Relaxed structures: amorphous Si oxynitride with 31% N

A learned potential made each cell by melting and quenching, and set its density. DFT then relaxed only the atoms.

A cell of the glass (N16O36Si30), relaxed in r2SCAN:
82
Lattice="10.197 0 0 0 10.197 0 0 0 10.197" pbc="T T T"
Si 1.145 3.232 0.032
Si 7.302 1.339 0.107
O 9.849 8.311 0.092
O 9.774 3.675 0.166
Si 3.122 5.553 0.198
Si 5.909 8.761 0.174
Si 2.779 8.451 0.691
O 7.17 8.085 1.026
N 4.481 8.611 1.212
Si 3.206 1.829 1.457
N 1.888 2.96 1.607
O 6.228 4.221 1.589
Si 5.125 5.423 1.592
Si 10.1 8.804 1.648
N 7.24 1.544 1.811
N 3.419 5.229 1.889
O 9.629 0.183 1.959
O 4.596 2.382 2.046
N 1.619 8.677 2.023
Si 6.117 2.767 2.337
Si 7.611 6.973 2.309
O 3.023 0.555 2.418
Si 2.127 4.403 2.636
O 0.82 5.392 2.642
N 5.868 6.645 2.589
N 9.216 7.68 2.625
Si 8.724 1.337 2.704
Si 5.046 8.162 2.823
O 9.096 2.932 2.868
N 8.302 5.53 3.208
Si 2.534 9.484 3.301
Si 9.87 6.266 3.431
O 6.158 9.125 3.632
Si 8.136 3.922 3.798
N 3.709 8.322 3.895
N 6.523 3.18 3.95
O 2.527 4.091 4.169
O 8.711 0.895 4.265
O 2.075 10.176 4.694
O 0.209 6.514 4.966
O 5.418 0.984 5.224
Si 6.064 9.656 5.204
O 8.813 3.818 5.269
Si 5.695 2.62 5.384
O 4.09 6.075 5.385
Si 3.233 4.688 5.504
Si 3.854 7.688 5.542
Si 8.949 0.3 5.741
O 4.339 3.484 5.81
O 0.042 9.533 5.853
O 7.547 9.67 5.907
N 5.363 8.416 6.231
Si 1.668 9.601 6.174
N 2.237 7.947 6.289
Si 1.045 6.62 6.396
O 1.972 5.219 6.474
O 6.777 2.786 6.578
Si 8.384 3.07 6.641
N 9.159 1.542 6.951
O 7.179 6.45 7.212
O 2.374 0.381 7.34
Si 6.527 7.92 7.591
N 9.984 6.893 7.705
N 8.79 4.173 7.835
Si 8.542 5.872 7.952
O 7.952 8.55 8.288
O 0.109 9.703 8.272
Si 9.811 1.05 8.494
Si 9.538 8.329 8.682
O 5.598 8.05 8.93
Si 2.354 0.728 8.989
N 1.019 1.824 9.168
Si 8.425 4.015 9.519
O 8.158 5.65 9.599
O 8.71 0.898 9.661
O 7.235 2.893 9.704
O 2.118 4.471 9.673
O 2.42 9.471 9.685
O 6.232 0.148 9.987
O 3.4 1.53 10.027
O 4.756 5.627 10.154
O 2.487 7.017 10.173

A cell of the glass (N16O36Si30), relaxed in r2SCAN:
82
Lattice="10.197 0 0 0 10.197 0 0 0 10.197" pbc="T T T"
N 3.601 4.065 0.017
Si 5.355 4.243 0.022
Si 8.251 5.042 0.147
Si 0.74 6.137 0.073
N 6.584 5.521 0.227
O 9.844 9.104 0.163
O 4.609 7.132 0.261
O 1.626 7.47 0.305
N 9.253 6.444 0.457
Si 1.262 9.033 0.541
Si 8.64 8.109 0.735
O 8.716 3.78 1.092
O 1.347 4.988 1.062
O 3.884 1.11 1.311
O 5.81 3.395 1.342
Si 2.819 4.429 1.507
O 9.281 1.194 1.928
Si 4.439 7.072 1.861
O 3.763 5.619 2.176
O 3.53 8.339 2.223
N 1.152 9.485 2.199
Si 8.96 2.746 2.342
N 8.412 8.713 2.418
O 5.907 7.312 2.537
Si 9.708 9.964 2.647
N 2.601 3.074 2.65
Si 3.681 1.682 2.823
Si 6.118 3.384 2.954
O 7.583 2.766 3.184
Si 2.507 9.099 3.227
O 10.131 3.26 3.328
Si 6.977 8.189 3.408
O 5.032 2.307 3.489
O 6.04 4.821 3.722
Si 1.438 3.573 3.832
O 1.634 5.195 3.823
N 3.449 0.256 3.887
O 6.099 9.448 4
O 10.053 0.115 4.19
O 2.156 7.913 4.303
O 9.967 6.927 4.434
Si 1.323 6.558 4.629
N 7.358 7.089 4.76
Si 4.851 10.016 4.916
Si 6.326 5.683 5.104
O 1.678 2.87 5.292
O 7.99 0.805 5.522
Si 8.876 7.313 5.571
Si 9.45 0.156 5.67
O 5.447 1.001 5.907
N 4.884 6.153 6.002
O 4.419 8.855 5.986
O 1.533 6.115 6.147
O 9.245 8.808 6.133
N 6.614 4.465 6.303
O 0.171 1.129 6.598
Si 6.888 1.009 6.668
Si 0.822 2.627 6.678
O 9.971 3.876 6.67
O 9.009 6.327 6.835
Si 4.554 7.545 6.936
Si 5.014 4.759 7.091
N 3.357 4.489 7.5
Si 2.283 5.881 7.544
O 7.391 2.233 7.573
Si 9.707 5.134 7.689
O 7.024 10.003 7.737
Si 7.206 3.812 7.77
O 3.161 7.224 7.752
O 1.583 2.749 8.123
N 5.742 7.672 8.171
N 5.678 4.014 8.546
N 0.909 5.655 8.599
Si 3.049 3.261 8.707
N 8.467 4.534 8.698
O 3.732 1.792 8.9
Si 6.291 9.16 8.86
O 5.07 9.964 9.567
Si 6.068 6.998 9.753
O 2.334 9.932 9.909
Si 3.741 0.581 9.982
N 7.19 8.292 10.062

A cell of the glass (N16O36Si30), relaxed in r2SCAN:
82
Lattice="10.197 0 0 0 10.197 0 0 0 10.197" pbc="T T T"
Si 8.499 3.002 0.013
O 4.288 4.609 0.195
O 1.552 1.031 0.32
N 6.771 2.892 0.313
N 6.424 5.649 0.311
Si 6.104 1.337 0.634
O 8.887 7.205 0.61
Si 8.122 5.784 0.707
N 3.889 7.244 1.14
O 9.204 2.439 1.333
O 10.06 9.384 1.319
Si 5.016 5.927 1.353
Si 1.115 0.188 1.618
O 4.964 1.052 1.585
Si 9.752 7.898 1.833
O 2.346 9.383 1.861
N 1.045 6.969 2.205
O 8.271 5.334 2.272
Si 2.607 7.846 2.262
O 0.655 1.163 2.818
Si 9.973 2.545 2.761
N 0.933 3.798 2.857
O 5.271 5.494 2.893
Si 0.978 5.505 3.198
N 8.697 7.863 3.207
O 6.088 8.451 3.518
Si 8.5 6.205 3.644
O 3.239 2.302 3.807
N 3.169 7.926 3.822
O 8.073 0.239 3.971
O 8.876 2.611 3.973
Si 7.583 8.889 4.021
Si 2.193 3.561 4.055
N 2.476 5.274 4.061
O 9.918 5.719 4.224
Si 4.705 8.467 4.466
Si 5.681 5.649 4.561
O 7.245 6.049 4.597
Si 8.273 1.492 5.022
Si 3.006 6.642 4.951
N 4.594 9.934 5.172
Si 2.852 1.643 5.305
N 4.705 6.813 5.326
O 5.691 4.275 5.428
O 1.798 0.393 5.483
O 1.794 2.968 5.528
O 7.567 8.691 5.648
N 6.732 1.81 5.782
O 1.864 6.911 6.113
Si 5.375 0.754 6.174
N 9.486 1.416 6.345
N 4.092 1.922 6.47
Si 6.505 3.37 6.524
Si 0.637 0.309 6.634
O 9.129 6.8 6.597
O 8.062 3.749 6.848
Si 8.575 8.329 6.838
Si 0.508 7.223 6.936
N 0.026 8.911 6.851
Si 9.261 2.769 7.422
O 5.783 0.126 7.643
O 0.24 3.834 7.828
Si 4.046 2.779 7.901
O 1.44 0.771 7.984
O 3.093 4.092 8.046
N 5.632 3.532 8.103
O 7.773 8.632 8.211
O 0.594 6.442 8.38
Si 6.462 9.406 8.754
O 8.837 2.147 8.884
O 3.4 6.61 8.865
Si 0.237 4.971 8.994
O 3.656 1.711 9.098
Si 2.443 0.609 9.238
Si 3.012 5.096 9.294
O 5.415 8.293 9.297
O 2.979 9.246 9.37
Si 5.895 4.148 9.718
Si 3.898 7.941 9.701
N 8.965 4.665 9.905
O 6.877 0.195 9.996
O 1.573 4.828 9.975

A cell of the glass (N16O34Si29), relaxed in r2SCAN:
79
Lattice="10.0716 0 0 0 10.0716 0 0 0 10.0716" pbc="T T T"
Si 0.251 1.174 0.124
O 5.504 4.851 0.192
O 6.129 7.65 0.492
N 8.15 9.357 0.483
Si 7.768 7.68 0.561
O 1.512 3.881 0.672
N 4.453 9.816 0.811
Si 3.272 1.041 1.016
O 4.162 2.428 1.095
N 9.931 0.765 1.732
O 8.127 6.912 1.91
Si 8.415 0.009 1.995
O 6.88 0.629 2.223
Si 1.221 4.185 2.225
O 0.004 5.239 2.158
Si 5.477 9.891 2.219
O 2.543 0.931 2.457
Si 8.637 5.647 2.738
O 7.455 4.502 2.817
Si 1.02 1.24 2.911
O 0.818 2.842 3.032
O 2.505 4.761 3.029
O 8.681 9.214 3.374
N 4.865 9.155 3.46
O 0.759 0.386 4.241
O 2.529 7.025 4.254
N 8.722 5.73 4.449
Si 7.546 4.423 4.461
Si 2.556 5.434 4.509
Si 9.604 9.491 4.7
O 7.768 2.839 4.788
Si 4.506 9.585 4.99
O 4.396 1.127 5.246
O 3.9 5.119 5.325
N 0.305 8.033 5.336
O 6.409 4.97 5.423
N 1.15 5.147 5.485
Si 9.881 6.305 5.54
Si 2.066 7.942 5.504
O 2.974 9.236 5.473
O 8.709 0.445 5.653
O 0.039 2.62 5.757
Si 8.627 2.061 5.926
O 2.548 2.971 5.887
O 5.638 8.868 5.96
Si 1.142 3.631 6.326
Si 5.098 4.734 6.311
Si 3.733 2.012 6.411
N 5.031 3.112 6.844
O 2.445 7.186 6.911
O 9.309 6.156 7.04
O 6.213 0.924 7.205
Si 6.281 9.414 7.32
O 2.909 1.041 7.506
N 8.056 2.712 7.459
O 5.279 5.698 7.628
Si 6.347 2.414 7.725
O 7.806 9.082 7.723
N 0.81 3.574 8.036
Si 1.865 0.308 8.532
Si 2.402 7.274 8.533
O 5.277 9.009 8.486
Si 9.223 3.337 8.589
Si 9.615 6.113 8.63
N 0.087 0.156 8.758
O 2.258 8.854 8.792
N 1.258 6.071 9.007
Si 8.859 9.119 8.967
N 3.494 4.225 9.07
Si 4.588 5.586 9.104
Si 1.81 4.415 9.232
O 8.827 4.798 9.184
O 5.904 2.521 9.279
N 8.882 7.421 9.354
N 3.827 7.048 9.485
O 9.326 2.414 9.913
Si 4.837 8.41 9.889
N 1.983 1.186 9.988
Si 4.747 3.399 10.021

A cell of the glass (N16O36Si30), relaxed in r2SCAN:
82
Lattice="10.197 0 0 0 10.197 0 0 0 10.197" pbc="T T T"
O 3.76 4.362 0.047
N 7.64 6.56 0.234
O 4.809 6.67 0.222
N 5.082 2.02 0.289
O 2.535 1.827 0.528
Si 3.841 0.904 0.792
Si 4.786 3.552 0.933
Si 1.123 2.498 0.965
O 6.408 8.781 0.963
Si 1.326 5.873 1.226
O 10.058 6.56 1.256
N 1.443 4.14 1.392
O 6.218 4.224 1.354
Si 8.573 6.006 1.585
O 8.824 9.827 1.779
O 0.756 1.393 2.113
Si 7.254 9.502 2.114
O 3.71 0.339 2.32
O 6.574 0.736 2.471
N 4.163 3.745 2.539
N 2.388 6.179 2.544
Si 2.601 4.436 2.646
Si 9.722 0.618 2.755
N 8.633 5.045 2.838
Si 5.773 4.15 2.964
O 8.803 1.781 3.36
O 7.129 8.611 3.473
Si 7.254 1.543 3.729
Si 3.497 0.023 3.918
N 6.705 3.079 3.873
O 1.99 3.742 3.923
N 6.289 5.428 3.993
Si 2.672 7.147 3.962
O 10.115 9.946 4.031
Si 7.798 4.434 4.132
N 2.338 8.872 4.223
O 4.199 6.835 4.385
O 4.866 9.605 4.499
O 3.198 1.456 4.7
Si 6.415 9.294 4.781
O 7.122 0.549 5.02
O 1.854 6.249 5.041
Si 2.79 3.025 5.119
Si 5.011 5.619 5.075
Si 0.851 9.254 5.114
O 8.8 4.036 5.34
O 0.045 7.902 5.598
N 4.064 4.13 5.675
O 6.615 8.322 6.033
N 1.379 2.943 6.085
Si 0.892 6.667 6.229
Si 10.082 3.819 6.32
N 1.073 0.034 6.51
N 5.589 5.894 6.64
O 0.151 5.357 6.797
Si 0.894 1.687 7.1
Si 4.658 4.572 7.244
Si 6.418 7.254 7.217
O 1.773 7.296 7.427
N 9.669 2.617 7.521
O 3.643 9.5 7.524
O 7.795 6.556 7.702
Si 2.116 9.961 7.876
O 5.387 3.39 8.1
O 3.622 5.468 8.12
O 5.774 0.711 8.245
O 1.98 1.353 8.287
N 5.873 8.158 8.599
Si 4.884 9.588 8.583
O 9.862 7.228 8.949
Si 1.236 7.524 8.938
Si 5.962 2.133 9.001
Si 9.028 3.017 9.042
Si 8.619 6.217 9.021
O 1.505 9.109 9.128
O 9.012 4.654 9.196
O 7.532 2.436 9.263
Si 3.601 5.848 9.68
N 2.061 6.5 10.006
O 4.11 9.822 10.012
O 10.051 2.447 10.156
Si 6.185 7.506 10.186

A cell of the glass (N16O36Si30), relaxed in r2SCAN:
82
Lattice="10.197 0 0 0 10.197 0 0 0 10.197" pbc="T T T"
N 8.743 1.912 0.127
O 9.589 4.591 0.068
N 0.023 7.411 0.107
Si 8.312 3.603 0.213
Si 0.529 5.744 0.174
N 1.862 9.005 1.043
Si 7.46 8.97 1.005
O 5.203 6.928 1.237
Si 2.389 0.434 1.346
N 9.106 9.587 1.289
Si 9.578 1.063 1.392
O 1.02 1.348 1.356
O 7.357 3.895 1.49
Si 0.288 8.411 1.529
O 6.138 9.827 1.527
O 1.035 5.525 1.727
O 7.438 7.712 2.055
N 3.686 0.627 2.56
Si 6.013 7.164 2.658
O 9.164 1.693 2.852
Si 5.274 9.972 2.897
Si 7.446 4.57 2.968
O 8.871 5.281 2.977
Si 0.162 5.899 3.078
N 0.19 7.621 3.073
O 6.301 5.692 3.279
O 0.713 10.036 3.568
O 6.217 0.824 3.717
O 2.306 2.764 3.823
N 5.28 8.372 3.779
Si 3.585 1.767 3.851
O 4.772 2.889 3.878
Si 9.804 0.897 4.135
O 7.311 3.389 4.098
Si 6.178 2.291 4.424
N 0.736 5.002 4.476
Si 10.074 8.672 4.478
Si 1.22 3.41 4.79
O 8.891 9.886 4.77
O 3.785 0.871 5.215
N 0.188 2.118 5.227
O 9.201 7.322 5.22
Si 4.894 8.151 5.576
O 0.885 8.877 5.765
O 3.311 8.215 5.917
O 6.073 1.903 6.002
Si 0.423 5.361 6.149
O 5.268 6.629 6.055
Si 4.901 0.833 6.436
O 1.472 6.484 6.625
N 1.288 3.881 6.723
Si 8.647 7.035 6.699
Si 1.906 8.075 6.682
N 5.489 9.421 6.702
Si 0.358 2.344 6.918
O 6.501 4.509 6.924
N 9.009 5.306 6.854
O 7.296 7.795 7.073
Si 5.291 5.558 7.292
O 3.78 4.914 7.411
Si 7.985 4.043 7.549
N 9.007 2.498 7.633
O 1.433 1.405 7.692
O 4.134 1.43 7.706
O 9.601 7.674 7.792
Si 6.739 9.087 7.931
Si 2.404 4.438 8.116
O 7.394 0.375 8.167
N 1.765 8.598 8.334
Si 2.81 1.59 8.614
Si 8.714 1.137 8.759
O 5.536 6.212 8.765
Si 0.135 8.5 8.906
O 9.757 10.057 8.895
O 2.712 3.15 9.04
O 7.464 3.981 9.089
O 1.613 5.425 9.159
O 4.056 8.178 9.528
N 6.767 8.461 9.616
Si 2.711 9.027 9.684
N 2.998 0.533 9.904
Si 5.414 7.39 9.881
